Relaxed structures: F-43m ZnS(110) on I-42d CuAlSe2(110)

2 cells of ZnS(110) on 1 of CuAlSe2(110), with [1-1-2] along [1-11]; the film is strained by +3.8% and +2.5% in the plane and −1.9% along its normal. The learned potential PET-MAD placed the film on the substrate, for up to three pairs of terminations. DFT then relaxed up to 6 Å on each side of the interface, with the rest of the substrate held and the rest of the film rigid, and the same atoms of each slab alone.

The interface (12 Al, 12 Cu, 20 S, 24 Se and 20 Zn atoms), relaxed in r2SCAN+rVV10:
88
Lattice="6.7721 0 0 -2.1821 6.4109 0 0 0 56" pbc="T T F"
Se 3.432 2.434 7.609
Se -1.087 5.699 8.005
Al 3.074 0.429 8.65
Cu 5.287 3.404 8.616
Cu 2.54 2.913 9.752
Se 2.338 5.476 9.942
Se 0.108 2.388 10.013
Al 4.545 6.397 9.957
Se 3.455 2.398 11.947
Al -1.056 3.22 11.923
Se -1.074 5.612 11.938
Cu 1.213 6.386 11.865
Cu 0 0 13.901
Se 0.033 2.411 13.893
Al 2.295 3.205 13.901
Se 2.319 5.603 13.909
Al 3.386 0 15.873
Se 3.41 2.398 15.864
Cu -1.091 3.205 15.873
Se -1.058 5.616 15.88
Al 0 0 17.844
Cu 2.295 3.205 17.844
Se 2.328 5.616 17.836
Se 0.023 2.398 17.852
Cu 3.386 0 19.815
Se 3.419 2.411 19.823
Al -1.091 3.205 19.815
Se -1.068 5.603 19.807
Cu 0 0 21.786
Se 0.033 2.411 21.778
Al 2.295 3.205 21.786
Se 2.319 5.603 21.794
Se 3.41 2.398 23.749
Al 3.386 0 23.757
Cu -1.091 3.205 23.757
Se -1.058 5.616 23.765
Se 0.026 2.391 25.737
Cu 2.304 3.188 25.744
Se 2.33 5.599 25.705
Al 4.586 6.401 25.727
Se 3.415 2.381 27.729
Al 5.666 3.207 27.682
Se -1.067 5.6 27.689
Cu 1.209 6.373 27.676
Se 0.052 2.374 29.647
Se 2.319 5.619 29.646
Al 2.33 3.264 29.683
Cu 4.61 6.321 29.725
S 3.372 2.407 31.546
Zn 5.613 3.323 31.613
S -1.102 5.631 31.584
Zn 1.094 6.369 31.59
Zn 6.707 0.022 33.421
S -0.013 2.403 33.43
Zn 2.196 3.264 33.441
S 2.296 5.623 33.455
Zn 3.303 0.034 35.299
S 3.376 2.412 35.277
Zn 5.605 3.244 35.293
S -1.097 5.614 35.302
Zn 6.7 0.032 37.151
S -0.007 2.409 37.15
Zn 2.223 3.237 37.151
S 2.288 5.614 37.15
Zn 3.314 0.032 39.014
S 3.379 2.409 39.013
Zn 5.609 3.237 39.014
S -1.098 5.614 39.013
Zn 6.7 0.032 40.876
S -0.007 2.409 40.875
Zn 2.223 3.237 40.876
S 2.288 5.614 40.875
Zn 3.314 0.032 42.739
S 3.379 2.409 42.738
Zn 5.609 3.237 42.739
S -1.098 5.614 42.738
Zn 6.69 0.04 44.574
S -0.023 2.421 44.612
Zn 2.213 3.245 44.574
S 2.272 5.626 44.612
Zn 3.309 0.036 46.531
S 3.378 2.41 46.455
Zn 5.604 3.242 46.531
S -1.099 5.616 46.455
Zn 6.384 0.257 47.873
Zn 1.907 3.462 47.873
S -0.059 2.446 48.401
S 2.236 5.651 48.401

The strained slab of F-43m ZnS(110) alone (20 S and 20 Zn atoms), relaxed in r2SCAN+rVV10:
40
Lattice="6.7721 0 0 -2.1821 6.4109 0 0 0 30.24" pbc="T T F"
S 3.325 2.449 6.665
S -1.152 5.655 6.665
Zn 2.996 0.261 7.192
Zn 5.291 3.467 7.193
Zn 6.695 0.034 8.536
Zn 2.217 3.24 8.536
S -0.009 2.409 8.605
S 2.286 5.614 8.604
Zn 3.306 0.033 10.486
S 3.366 2.414 10.452
Zn 5.601 3.239 10.486
S -1.111 5.62 10.452
Zn 6.702 0.026 12.326
S -0.005 2.403 12.325
Zn 2.224 3.231 12.326
S 2.29 5.608 12.325
Zn 3.316 0.026 14.189
S 3.381 2.403 14.188
Zn 5.61 3.231 14.189
S -1.096 5.608 14.188
Zn 6.702 0.026 16.051
S -0.005 2.403 16.05
Zn 2.224 3.231 16.051
S 2.29 5.608 16.05
Zn 3.316 0.026 17.914
S 3.381 2.403 17.913
Zn 5.61 3.231 17.914
S -1.096 5.608 17.913
Zn 6.692 0.034 19.749
Zn 2.215 3.239 19.749
S -0.021 2.415 19.787
S 2.274 5.62 19.787
S 3.38 2.404 21.63
S -1.097 5.61 21.63
Zn 3.311 0.03 21.706
Zn 5.606 3.236 21.706
Zn 6.386 0.251 23.047
Zn 1.909 3.456 23.047
S -0.057 2.44 23.575
S 2.238 5.645 23.575
